Relaxed surfaces of Zr4NbB8CdTlHg (P31m)

Miller indices refer to the conventional cell with roughly a = 5.5 Å, c = 24.1 Å. A slab's termination, or an adsorbate's site, needn't be the most stable one. Unless it was free, the lattice is the bulk crystal's, which may come from another functional.

A (10-12) slab (120 B, 15 Cd, 15 Hg, 15 Nb, 15 Tl and 60 Zr atoms), relaxed in r2SCAN with the first 93 atoms held:
240
Lattice="5.5088 0 0 0 25.9744 0 0 0 40.7874" pbc="T T F"
Nb 4.58 11.995 16.374
B 0 25.082 16.393
B 3.673 25.084 16.395
Cd 2.754 3.702 16.498
B 0.918 21.196 16.568
B 2.754 21.195 16.568
B 0 17.308 16.742
B 3.672 17.309 16.743
Cd 0 9.15 16.94
B 0.917 13.425 16.916
B 2.754 13.43 16.92
Zr 1.843 0.693 17.007
Zr 4.59 22.844 17.219
Zr 1.836 18.961 17.395
Hg 0.913 6.162 17.47
Zr 4.591 15.07 17.567
Nb 1.825 11.425 17.818
B 0.919 24.5 17.872
B 2.754 24.497 17.872
Tl 0 3.059 17.954
B 0 20.611 18.047
B 3.672 20.612 18.047
B 0.918 16.725 18.222
B 2.754 16.724 18.221
Tl 2.754 8.644 18.45
B 0 12.846 18.399
B 3.671 12.839 18.399
Zr 4.597 0.1 18.507
Zr 1.837 22.26 18.698
Zr 4.591 18.377 18.874
Hg 3.675 5.577 18.953
Zr 1.837 14.485 19.048
Nb 4.613 10.834 19.315
B 0 23.907 19.349
Tl 2.754 2.475 19.433
B 3.672 23.916 19.352
B 0.918 20.028 19.526
B 2.754 20.026 19.526
B 0 16.14 19.7
B 3.673 16.141 19.701
Cd 0 7.982 19.898
B 2.754 12.244 19.872
B 0.92 12.255 19.876
Zr 1.823 25.495 19.976
Zr 4.59 21.676 20.178
Hg 0.921 4.996 20.424
Zr 1.836 17.792 20.353
Zr 4.59 13.902 20.526
Nb 1.825 10.243 20.812
B 0.919 23.331 20.832
B 2.754 23.329 20.83
Cd 0 1.949 20.935
B 0 19.442 21.005
B 3.673 19.444 21.005
B 0.918 15.557 21.18
B 2.754 15.555 21.179
Cd 2.754 7.397 21.377
B 0 11.677 21.358
B 3.671 11.672 21.353
Zr 4.597 24.915 21.444
Zr 1.836 21.092 21.656
Zr 4.591 17.208 21.832
Hg 3.668 4.41 21.907
Zr 1.837 13.318 22.005
Nb 4.58 9.673 22.255
B 0 22.745 22.309
B 3.673 22.748 22.309
Tl 2.754 1.307 22.391
B 0.918 18.859 22.484
B 2.754 18.859 22.484
B 0 14.971 22.659
B 3.673 14.972 22.659
B 0.917 11.086 22.836
B 2.754 11.093 22.837
Tl 0 6.891 22.887
Zr 1.843 24.322 22.945
Zr 4.591 20.508 23.135
Zr 1.836 16.624 23.311
Hg 0.921 3.824 23.39
Zr 4.591 12.733 23.485
Nb 1.859 9.081 23.752
B 0.917 22.163 23.789
B 2.754 22.155 23.786
Tl 0 0.723 23.87
B 0 18.274 23.963
B 3.673 18.275 23.964
B 0.918 14.388 24.138
B 2.754 14.387 24.138
Cd 2.754 6.229 24.335
B 0 10.492 24.309
B 3.675 10.503 24.313
Zr 4.577 23.742 24.413
Zr 1.836 19.923 24.615
Hg 0.024 9.873 7.558
Nb 4.628 15.509 7.756
Cd 0.182 12.672 8.159
B 0.916 16.809 8.163
B 2.751 16.789 8.157
Zr 4.598 18.596 8.735
Hg 2.821 9.009 8.871
Nb 1.828 14.935 9.086
Tl 2.851 12.103 9.464
B 0.972 20.15 9.466
B 2.705 20.147 9.466
B 3.676 16.39 9.642
B 0.005 16.393 9.656
Zr 4.595 21.867 9.962
Zr 1.842 17.985 10.189
Nb 4.597 14.335 10.482
Hg 0.125 8.504 10.593
B 2.702 23.45 10.746
B 0.979 23.451 10.749
B 3.69 19.644 10.852
B 5.498 19.644 10.854
Cd 0.024 11.477 11.057
B 2.769 15.748 11.087
B 0.916 15.751 11.082
Zr 4.594 25.108 11.23
Zr 1.84 21.272 11.477
Cd 4.913 5.645 11.663
Zr 4.594 17.406 11.721
B 0.955 0.772 11.972
B 2.735 0.78 11.974
Hg 2.885 7.95 12.032
Nb 1.834 13.723 11.966
B 3.69 22.904 12.115
B 5.499 22.905 12.115
Tl 2.107 4.436 12.153
Zr 4.616 2.228 12.262
B 0.919 19.047 12.348
B 2.76 19.047 12.349
Cd 2.778 10.876 12.481
B 0.006 15.152 12.539
B 3.673 15.153 12.534
Zr 1.842 24.574 12.751
Zr 4.593 20.693 12.98
Zr 1.839 16.801 13.185
B 3.691 0.224 13.385
B 5.507 0.22 13.386
Nb 4.59 13.12 13.421
B 0.918 22.342 13.623
B 2.76 22.341 13.622
B 0.006 18.47 13.822
B 3.671 18.471 13.822
Zr 1.852 1.838 13.95
Hg 0.425 7.285 14.003
Tl 0.03 10.276 13.985
B 0.917 14.565 13.991
B 2.763 14.567 13.991
Zr 4.594 23.992 14.263
Zr 1.838 20.113 14.469
Zr 4.593 16.221 14.643
Tl 5.27 4.248 14.736
Nb 1.855 12.551 14.891
B 0.919 25.671 14.9
B 2.758 25.662 14.897
B 0.003 21.768 15.096
B 3.672 21.769 15.096
Hg 3.161 6.687 15.297
B 0.918 17.887 15.286
B 2.757 17.886 15.286
Zr 4.577 1.271 15.473
Cd 2.782 9.7 15.457
B 0.004 13.985 15.454
B 3.675 13.994 15.454
Zr 1.837 23.426 15.755
Zr 4.591 19.54 15.935
Zr 1.837 15.646 16.106
Zr 4.591 16.038 24.773
Zr 1.835 12.152 24.939
Nb 4.567 8.472 25.238
B 0 21.578 25.284
B 3.677 21.581 25.288
Cd 2.783 0.185 25.426
Hg 3.298 3.213 25.422
B 0.918 17.684 25.432
B 2.757 17.682 25.43
B 0.003 13.803 25.6
B 3.669 13.805 25.601
B 0.904 9.934 25.771
B 2.762 9.944 25.775
Cd 0.045 5.548 25.905
Zr 1.847 23.153 25.907
Zr 4.592 19.334 26.092
Zr 1.837 15.449 26.237
Zr 4.589 11.578 26.423
Nb 1.834 7.963 26.626
B 0.922 20.985 26.772
B 2.757 20.98 26.768
Hg 0.55 2.635 26.911
B 0.003 17.078 26.899
B 3.672 17.079 26.899
Tl 0.022 25.58 26.924
B 0.914 13.213 27.069
B 2.758 13.212 27.069
B 5.507 9.389 27.244
B 3.663 9.398 27.256
Zr 4.596 22.562 27.432
Zr 1.839 18.73 27.556
Zr 4.591 14.843 27.72
Zr 1.831 10.951 27.926
Nb 4.572 7.425 28.086
B 0.003 20.361 28.245
B 3.673 20.367 28.247
Cd 4.034 4.516 28.338
B 0.917 16.475 28.367
B 2.76 16.473 28.365
Tl 2.759 24.917 28.49
B 0.906 8.713 28.605
B 2.736 8.705 28.609
B 3.684 12.619 28.568
B 5.493 12.619 28.568
Hg 3.014 1.893 28.825
Zr 1.827 21.933 28.906
Zr 4.595 18.096 29.024
Zr 1.837 14.227 29.211
Tl 1.549 6.11 29.283
Zr 4.585 10.401 29.414
B 0.923 19.738 29.719
B 2.755 19.734 29.712
B 0.966 12.037 29.925
B 2.701 12.034 29.923
B 3.687 15.841 29.85
B 5.501 15.842 29.85
Cd 5.498 24.222 30.027
Hg 0.177 1.19 30.262
Zr 4.577 21.241 30.391
Zr 1.843 17.467 30.528
Zr 4.592 13.621 30.735
B 0.967 15.29 31.235
B 2.709 15.29 31.234
B 0.005 19.057 31.165
B 3.69 19.058 31.169
Tl 2.767 23.625 31.537
Zr 1.867 20.61 31.87
Zr 4.597 16.788 31.999
B 0.959 18.504 32.588
B 2.735 18.512 32.586
Tl 5.484 22.874 32.949
Zr 4.629 19.742 33.294

A (20-21) slab (120 B, 15 Cd, 15 Hg, 15 Nb, 15 Tl and 60 Zr atoms), relaxed in r2SCAN with the first 95 atoms held:
240
Lattice="5.5088 0 0 2.7544 48.5518 0 0 0 27.9379" pbc="T T F"
Tl 2.754 8.743 11.728
Nb 4.613 40.79 11.696
B 3.673 25.179 11.753
B 5.509 25.178 11.752
B 2.754 42.299 11.845
B 6.429 42.311 11.846
Zr 1.836 26.943 11.927
Hg 0.921 11.438 11.99
Zr 4.59 44.072 12.02
B 3.673 28.714 12.102
B 5.509 28.712 12.101
Cd 2.754 14.009 12.248
B 2.754 45.842 12.195
B 6.427 45.843 12.195
Zr 1.843 30.405 12.257
Zr 4.591 47.61 12.369
B 3.672 0.825 12.544
B 5.509 0.824 12.544
Nb 4.58 16.438 12.468
Tl 5.509 32.94 12.519
B 2.754 17.963 12.638
B 6.426 17.957 12.639
Zr 1.837 2.589 12.718
Zr 4.591 19.718 12.812
Hg 3.675 35.635 12.789
B 3.672 4.36 12.893
B 5.509 4.351 12.892
B 2.754 21.488 12.986
B 6.427 21.489 12.986
Cd 5.509 38.207 13.039
Zr 1.823 6.05 13.06
Zr 4.591 23.256 13.161
Cd 5.509 8.649 13.316
B 2.754 25.022 13.335
B 6.427 25.023 13.335
Nb 7.334 40.632 13.298
B 3.671 42.155 13.427
B 5.509 42.161 13.429
Zr 4.59 26.787 13.509
Hg 3.668 11.281 13.576
Zr 7.346 43.916 13.602
B 2.754 28.555 13.684
B 6.427 28.558 13.683
Tl 5.509 13.936 13.838
B 3.673 45.687 13.778
B 5.509 45.686 13.777
Zr 4.597 30.246 13.862
Zr 7.345 47.454 13.952
B 0.918 0.669 14.127
B 2.754 0.668 14.126
Nb 1.859 16.28 14.07
Tl 2.754 32.784 14.101
B 3.675 17.801 14.22
B 5.509 17.789 14.219
Zr 4.59 2.432 14.301
Zr 1.835 19.562 14.394
Hg 6.429 35.479 14.363
B 0.919 4.204 14.476
B 2.754 4.201 14.475
Zr 4.597 5.895 14.631
B 3.672 21.333 14.569
B 5.509 21.331 14.569
Cd 2.754 38.051 14.622
Zr 1.836 23.1 14.743
Nb 4.58 40.479 14.842
Tl 2.754 8.43 14.893
B 3.672 24.867 14.918
B 5.509 24.866 14.918
B 2.754 42.005 15.012
B 6.426 41.998 15.013
Zr 1.837 26.63 15.092
Hg 0.921 11.125 15.163
Zr 4.591 43.76 15.186
B 3.672 28.402 15.267
B 5.509 28.393 15.266
Cd 2.754 13.697 15.413
Zr 1.823 30.091 15.434
B 2.754 45.529 15.36
B 6.427 45.531 15.36
Zr 4.591 47.298 15.535
B 3.673 0.513 15.709
B 5.509 0.511 15.709
Nb 4.58 16.121 15.672
Cd 5.509 32.69 15.69
B 6.426 17.645 15.801
B 2.754 17.651 15.803
Zr 1.836 2.276 15.883
Zr 4.591 19.406 15.976
Hg 3.668 35.323 15.95
B 3.673 4.048 16.057
B 5.509 4.045 16.058
Zr 1.843 5.736 16.236
B 2.754 21.175 16.151
B 6.427 21.177 16.152
Tl 5.509 37.978 16.212
Cd 5.771 14.466 7.727
Hg 6.931 36.209 7.829
Nb 1.835 16.978 7.922
B 3.686 18.349 7.988
B 5.523 18.368 7.99
Zr 1.847 20.214 8.054
B 3.731 21.931 8.344
B 5.457 21.928 8.345
Cd 2.905 38.718 8.333
Zr 1.839 23.719 8.365
Hg 6.149 11.659 8.452
B 3.732 25.465 8.689
B 5.451 25.464 8.687
Zr 1.835 27.187 8.717
Nb 4.58 41.188 8.676
B 2.759 42.566 8.766
B 6.429 42.555 8.762
Zr 4.594 44.421 8.834
Tl 2.956 14.293 8.933
Zr 1.836 30.426 8.931
B 3.699 28.973 8.989
B 5.479 28.977 8.994
Tl 5.638 33.179 9.024
B 2.697 46.126 9.132
B 6.48 46.128 9.131
Hg 4.087 35.835 9.216
Zr 4.589 47.924 9.154
Nb 4.636 16.776 9.335
B 3.731 1.117 9.48
B 5.449 1.116 9.481
Zr 1.83 2.849 9.517
B 2.767 18.326 9.53
B 6.441 18.349 9.53
Zr 4.596 20.038 9.617
Zr 1.818 6.086 9.74
Cd 5.569 38.533 9.696
B 3.698 4.649 9.787
B 5.475 4.638 9.792
Tl 5.491 8.947 9.813
B 2.743 21.82 9.811
B 6.446 21.821 9.81
Hg 3.427 11.416 9.971
Zr 4.593 23.562 9.977
Nb 7.344 40.964 10.096
B 2.741 25.307 10.151
B 6.442 25.308 10.151
Zr 4.591 27.089 10.319
B 3.676 42.529 10.307
B 5.507 42.526 10.304
Zr 7.346 44.231 10.4
B 2.742 28.81 10.505
B 6.437 28.82 10.509
Zr 4.581 30.521 10.605
Cd 2.853 33.108 10.572
B 3.689 46.017 10.597
B 5.493 46.017 10.598
Cd 5.573 14.142 10.765
Zr 7.345 47.758 10.764
B 0.932 0.956 10.943
B 2.739 0.957 10.942
Nb 1.844 16.605 10.917
Hg 6.671 35.613 11.016
Zr 4.588 2.741 11.106
B 3.672 18.126 11.075
B 5.523 18.129 11.08
Zr 1.841 19.895 11.249
B 0.927 4.469 11.306
B 2.745 4.471 11.302
Zr 4.608 6.195 11.418
B 5.514 21.649 11.412
B 3.671 21.652 11.412
Tl 2.746 38.338 11.449
Zr 1.837 23.411 11.581
Zr 4.59 22.933 16.32
B 2.758 24.692 16.493
B 6.423 24.693 16.493
Nb 7.384 40.343 16.468
Tl 5.488 8.298 16.553
B 3.674 41.924 16.566
B 5.507 41.893 16.563
Zr 4.591 26.455 16.666
Zr 7.341 43.598 16.806
B 2.758 28.235 16.861
B 6.429 28.235 16.863
B 3.688 45.384 16.962
B 5.492 45.384 16.96
Cd 5.602 13.496 17.091
Zr 4.606 29.899 17.058
Zr 7.345 47.126 17.134
Hg 4.087 10.948 17.22
Nb 1.823 15.982 17.229
B 0.933 0.321 17.303
B 2.741 0.321 17.303
B 3.665 17.555 17.359
B 5.502 17.55 17.36
Tl 2.735 32.472 17.361
Zr 4.593 2.098 17.489
B 0.936 3.832 17.64
B 2.747 3.827 17.64
Zr 1.832 19.239 17.597
B 3.685 21.023 17.752
B 5.492 21.023 17.753
Zr 4.598 5.511 17.881
Zr 1.835 22.764 17.924
Hg 6.491 35.165 17.903
Cd 2.782 37.737 17.916
Nb 4.549 40.268 17.892
B 3.685 24.507 18.091
B 5.494 24.506 18.091
B 6.421 41.623 18.083
B 2.752 41.66 18.088
Cd 2.927 8.034 18.328
Zr 1.835 26.281 18.277
B 3.683 28.012 18.44
B 5.501 28.005 18.446
Zr 4.591 43.469 18.378
B 2.698 45.21 18.421
B 6.481 45.213 18.42
Tl 2.774 13.389 18.715
Nb 4.572 15.897 18.671
Zr 1.843 29.706 18.691
B 3.732 0.188 18.769
B 5.452 0.186 18.771
Zr 4.59 46.969 18.751
B 2.742 17.277 18.861
B 6.416 17.264 18.874
Hg 1.5 10.644 18.956
Zr 1.835 1.878 19.076
B 3.709 3.682 19.157
B 5.488 3.683 19.158
Zr 4.587 19.109 19.168
B 2.696 20.849 19.213
B 6.477 20.85 19.215
Tl 5.549 32.29 19.332
Hg 3.779 35.258 19.389
Zr 1.85 5.088 19.515
Zr 4.588 22.605 19.542
B 2.696 24.372 19.561
B 6.482 24.374 19.561
Tl 5.801 7.865 19.726
Zr 4.589 26.056 19.872
B 2.723 27.855 19.95
B 6.458 27.863 19.96
Zr 4.579 29.265 20.319
Cd 2.9 31.985 20.546

A (20-21) slab (120 B, 15 Cd, 15 Hg, 15 Nb, 15 Tl and 60 Zr atoms), relaxed in r2SCAN with the first 96 atoms held:
240
Lattice="5.5088 0 0 2.7544 48.5518 0 0 0 27.9424" pbc="T T F"
Zr 1.843 6.364 11.716
B 2.754 21.8 11.653
B 6.427 21.802 11.653
Cd 5.509 38.52 11.706
Zr 4.591 23.569 11.828
Nb 7.334 40.948 11.927
Tl 5.509 8.899 11.977
B 2.754 25.335 12.002
B 6.427 25.336 12.002
B 3.671 42.467 12.098
B 5.509 42.474 12.097
Hg 3.675 11.593 12.248
Zr 4.591 27.099 12.176
Zr 7.346 44.229 12.271
B 2.754 28.862 12.351
B 6.426 28.87 12.351
B 3.673 45.999 12.444
B 5.509 45.998 12.445
Cd 5.509 14.166 12.497
Zr 4.577 30.56 12.518
Zr 7.345 47.767 12.619
B 0.918 0.982 12.794
B 2.754 0.98 12.793
Nb 1.825 16.59 12.756
Cd 2.754 33.159 12.775
B 3.671 18.114 12.885
B 5.509 18.12 12.888
Zr 4.59 2.745 12.967
Hg 6.422 35.792 13.035
B 0.919 4.516 13.142
B 2.754 4.514 13.142
Zr 1.837 19.875 13.06
B 3.673 21.645 13.236
B 5.509 21.644 13.236
Zr 4.597 6.205 13.321
Tl 2.754 38.447 13.297
Zr 1.836 23.413 13.41
Nb 4.613 40.79 13.528
Tl 2.754 8.743 13.56
B 3.673 25.179 13.585
B 5.509 25.178 13.585
B 2.754 42.299 13.677
B 6.429 42.311 13.678
Hg 0.921 11.438 13.822
Zr 1.836 26.943 13.759
B 3.673 28.714 13.935
B 5.509 28.712 13.934
Zr 4.59 44.072 13.852
B 2.754 45.842 14.027
B 6.427 45.843 14.027
Cd 2.754 14.009 14.08
Zr 1.843 30.405 14.089
Zr 4.591 47.61 14.202
Nb 4.58 16.438 14.3
B 3.672 0.825 14.376
B 5.509 0.824 14.376
Tl 5.509 32.94 14.351
B 2.754 17.963 14.47
B 6.426 17.957 14.472
Zr 1.837 2.589 14.55
Zr 4.591 19.718 14.645
Hg 3.675 35.635 14.622
B 3.672 4.36 14.725
B 5.509 4.351 14.724
B 2.754 21.488 14.818
B 6.427 21.489 14.818
Zr 1.823 6.05 14.892
Cd 5.509 38.207 14.871
Zr 4.591 23.256 14.993
Cd 5.509 8.649 15.149
Nb 7.334 40.632 15.13
B 2.754 25.022 15.167
B 6.427 25.023 15.167
Zr 4.59 26.787 15.341
B 3.671 42.155 15.259
B 5.509 42.161 15.262
Hg 3.668 11.281 15.409
Zr 7.346 43.916 15.434
B 2.754 28.555 15.516
B 6.427 28.558 15.516
B 3.673 45.687 15.61
B 5.509 45.686 15.61
Tl 5.509 13.936 15.671
Zr 4.597 30.246 15.695
Zr 7.345 47.454 15.784
Nb 1.859 16.28 15.902
Tl 2.754 32.784 15.934
B 0.918 0.669 15.959
B 2.754 0.668 15.959
Zr 4.59 2.432 16.133
B 3.675 17.801 16.052
B 5.509 17.789 16.051
Zr 1.835 19.562 16.226
Hg 6.429 35.479 16.196
B 0.919 4.204 16.309
B 2.754 4.201 16.308
Hg 1.368 12.185 7.316
Cd 2.897 14.703 7.804
Nb 4.575 17.162 8.143
B 2.751 18.536 8.236
B 6.423 18.527 8.232
Hg 4.132 36.149 8.184
Zr 4.589 20.387 8.301
Tl 5.624 38.846 8.499
Tl 5.736 9.133 8.558
B 2.696 22.09 8.592
B 6.478 22.091 8.59
Zr 4.59 23.881 8.614
Hg 3.976 11.784 8.791
B 2.694 25.623 8.939
B 6.484 25.628 8.939
Nb 7.338 41.327 8.935
Zr 4.585 27.35 8.971
B 3.666 42.705 9.013
B 5.505 42.71 9.023
Cd 5.567 14.516 9.12
Tl 2.837 33.417 9.057
Zr 7.343 44.565 9.082
B 2.723 29.132 9.25
B 6.455 29.145 9.24
Zr 4.573 30.572 9.171
B 3.726 46.289 9.379
B 5.451 46.286 9.38
Zr 7.343 48.082 9.403
Nb 1.829 16.941 9.568
B 0.976 1.281 9.731
B 2.693 1.282 9.732
Hg 6.798 36.096 9.673
Zr 4.586 3.018 9.768
B 3.67 18.5 9.777
B 5.501 18.495 9.775
Zr 1.833 20.197 9.868
Zr 4.569 6.279 9.982
B 0.949 4.827 10.052
B 2.713 4.816 10.058
Cd 2.916 9.118 10.148
B 3.686 21.979 10.058
B 5.492 21.978 10.059
Cd 2.858 38.675 10.078
Zr 1.836 23.719 10.225
B 3.686 25.465 10.401
B 5.494 25.467 10.401
Nb 4.585 41.124 10.376
Hg 1.057 11.657 10.508
Zr 1.834 27.248 10.57
B 2.749 42.683 10.554
B 6.425 42.689 10.554
Zr 4.588 44.389 10.647
B 3.683 28.974 10.762
B 5.5 28.977 10.756
Tl 5.552 33.232 10.81
B 2.737 46.172 10.845
B 6.441 46.172 10.845
Tl 2.736 14.309 10.916
Zr 1.86 30.695 10.864
Zr 4.589 47.92 11.013
B 3.686 1.118 11.192
B 5.493 1.117 11.192
Nb 4.592 16.761 11.16
B 2.756 18.274 11.325
B 6.417 18.279 11.325
Zr 1.834 2.906 11.359
Hg 3.836 35.798 11.42
Zr 4.589 20.05 11.498
B 3.681 4.642 11.56
B 5.498 4.64 11.556
B 3.669 21.332 16.395
B 5.513 21.331 16.394
Zr 4.602 5.87 16.525
Cd 2.814 37.969 16.55
Zr 1.837 23.09 16.568
B 3.671 24.849 16.742
B 5.514 24.848 16.741
Nb 4.567 40.497 16.679
Tl 2.743 8.475 16.791
B 2.745 42.065 16.817
B 6.418 42.063 16.817
Zr 1.84 26.605 16.912
B 3.678 28.382 17.106
B 5.513 28.376 17.103
Zr 4.586 43.748 17.056
B 2.736 45.536 17.212
B 6.44 45.536 17.212
Zr 1.821 30.041 17.316
Zr 4.589 47.279 17.384
Cd 2.845 13.614 17.516
Nb 4.578 16.139 17.519
B 3.685 0.473 17.551
B 5.494 0.473 17.552
Hg 1.172 11.011 17.57
B 2.749 17.711 17.609
B 6.426 17.714 17.606
Zr 1.834 2.248 17.74
Cd 5.599 32.623 17.736
Zr 4.589 19.401 17.843
B 3.684 3.977 17.896
B 5.501 3.972 17.904
B 2.74 21.184 17.999
B 6.441 21.183 17.999
Zr 1.855 5.661 18.145
Tl 5.538 37.885 18.142
Nb 7.336 40.401 18.12
Zr 4.592 22.921 18.17
B 2.744 24.661 18.34
B 6.444 24.662 18.34
Hg 4.024 35.181 18.279
B 3.659 41.774 18.331
B 5.497 41.777 18.318
Zr 4.599 26.433 18.529
Zr 7.34 43.613 18.627
B 2.76 28.147 18.682
B 6.449 28.151 18.688
B 3.724 45.362 18.673
B 5.449 45.36 18.67
Tl 5.589 8.147 18.803
Cd 5.608 13.555 18.77
Nb 1.812 16.081 18.937
Zr 4.621 29.841 18.901
B 0.974 0.339 19.023
B 2.695 0.336 19.019
Zr 7.343 47.121 19.002
Hg 3.967 10.959 19.064
B 3.667 17.443 19.128
B 5.505 17.454 19.126
Zr 4.585 2.024 19.329
Tl 2.809 32.389 19.285
B 0.95 3.835 19.424
B 2.723 3.817 19.41
Zr 1.835 19.279 19.419
B 3.725 21.011 19.46
B 5.453 21.009 19.46
Zr 4.571 5.224 19.783
Zr 1.836 22.764 19.791
B 3.731 24.529 19.812
B 5.457 24.527 19.812
Cd 2.928 8.02 19.966
Zr 1.843 26.211 20.116
B 3.716 28.023 20.208
B 5.495 28.036 20.203
Zr 1.882 29.422 20.521

A (10-10) slab (72 B, 9 Cd, 9 Hg, 9 Nb, 9 Tl and 36 Zr atoms), relaxed in r2SCAN with the first 48 atoms held:
144
Lattice="5.5088 0 0 0 24.1584 0 0 0 27.7607" pbc="T T F"
B 0.918 1.771 12.29
B 2.754 1.77 12.29
Zr 4.59 3.543 12.29
B 0.919 5.323 12.289
B 2.754 5.321 12.29
Zr 4.597 7.021 12.302
Tl 2.754 9.57 12.29
Hg 0.921 12.278 12.286
Cd 2.754 14.863 12.29
Nb 4.58 17.301 12.271
B 0.917 18.83 12.292
B 2.754 18.836 12.29
Zr 4.591 20.599 12.291
B 0.918 22.379 12.29
B 2.754 22.378 12.29
Zr 4.591 24.155 12.29
B 0 1.77 13.88
B 3.672 1.771 13.88
Zr 1.837 3.543 13.88
B 0 5.315 13.88
B 3.672 5.323 13.88
Zr 1.823 7.021 13.88
Cd 0 9.633 13.88
Hg 3.668 12.278 13.88
Tl 0 14.946 13.88
Nb 1.859 17.301 13.88
B 0 18.817 13.88
B 3.675 18.83 13.88
Zr 1.835 20.599 13.88
B 0 22.377 13.88
B 3.672 22.379 13.88
Zr 1.836 24.155 13.88
B 0.918 1.771 15.471
B 2.754 1.77 15.471
Zr 4.59 3.543 15.471
B 0.919 5.323 15.471
B 2.754 5.321 15.471
Zr 4.597 7.021 15.459
Tl 2.754 9.57 15.471
Hg 0.921 12.278 15.475
Cd 2.754 14.863 15.471
Nb 4.58 17.301 15.49
B 0.917 18.83 15.469
B 2.754 18.836 15.471
Zr 4.591 20.599 15.47
B 0.918 22.379 15.471
B 2.754 22.378 15.471
Zr 4.591 24.155 15.471
Hg 4.961 12.264 6.779
Tl 0.011 9.326 7.086
Zr 1.838 6.619 7.305
Zr 1.832 3.412 7.468
Cd 0.011 15.004 7.451
Zr 1.833 20.635 7.502
Zr 1.833 24.127 7.469
B 3.726 1.722 7.623
B 5.451 1.721 7.621
B 3.697 5.197 7.55
B 5.479 5.203 7.556
B 3.665 18.787 7.616
B 5.502 18.807 7.622
B 3.722 22.359 7.629
B 5.453 22.357 7.628
Nb 1.809 17.424 7.658
Hg 2.029 12.046 8.368
Cd 2.74 9.347 8.646
Tl 2.772 14.873 8.932
Zr 4.579 6.905 8.981
B 0.929 1.715 9.101
B 2.739 1.715 9.1
Zr 4.589 3.493 9.087
B 0.928 5.223 9.082
B 2.739 5.214 9.08
Nb 4.595 17.338 9.102
Zr 4.585 20.605 9.086
B 0.93 22.39 9.102
B 2.737 22.39 9.103
Zr 4.588 24.131 9.102
B 0.914 18.915 9.157
B 2.748 18.9 9.155
Hg 4.542 12.278 10.004
Tl 5.419 9.524 10.464
Zr 1.836 6.99 10.619
B 0.003 1.75 10.708
B 3.667 1.752 10.708
Zr 1.835 3.521 10.709
B 0 5.306 10.681
B 3.672 5.311 10.681
Cd 0.039 14.89 10.693
Nb 1.829 17.301 10.701
B 0.007 18.843 10.717
B 3.66 18.841 10.716
Zr 1.835 20.62 10.72
B 0.004 22.378 10.71
B 3.666 22.38 10.711
Zr 1.835 24.145 10.709
B 0.007 18.843 17.044
B 3.66 18.841 17.045
Zr 1.835 20.62 17.041
B 3.666 22.38 17.05
B 0.003 1.75 17.053
B 3.667 1.752 17.052
Zr 1.835 3.521 17.052
B 0 5.306 17.08
B 3.672 5.311 17.08
Zr 1.836 6.99 17.142
Cd 0.039 14.89 17.067
Nb 1.829 17.301 17.059
B 0.004 22.378 17.05
Zr 1.835 24.145 17.051
Tl 5.419 9.524 17.297
Hg 4.542 12.278 17.757
B 0.914 18.915 18.604
B 2.748 18.9 18.606
B 0.929 1.715 18.66
B 2.739 1.715 18.66
Zr 4.589 3.493 18.673
B 0.928 5.223 18.679
B 2.739 5.214 18.681
Nb 4.595 17.338 18.659
Zr 4.585 20.605 18.674
B 0.93 22.39 18.658
B 2.737 22.39 18.658
Zr 4.588 24.131 18.658
Zr 4.579 6.905 18.779
Tl 2.772 14.873 18.828
Cd 2.74 9.347 19.115
Hg 2.029 12.046 19.393
B 3.726 1.722 20.137
B 5.451 1.721 20.14
Nb 1.809 17.424 20.102
B 3.665 18.787 20.145
B 5.502 18.807 20.138
B 3.722 22.359 20.132
B 5.453 22.357 20.132
B 3.697 5.197 20.21
B 5.479 5.203 20.205
Zr 1.832 3.412 20.292
Cd 0.011 15.004 20.31
Zr 1.833 20.635 20.259
Zr 1.833 24.127 20.292
Zr 1.838 6.619 20.456
Tl 0.011 9.326 20.674
Hg 4.961 12.264 20.982
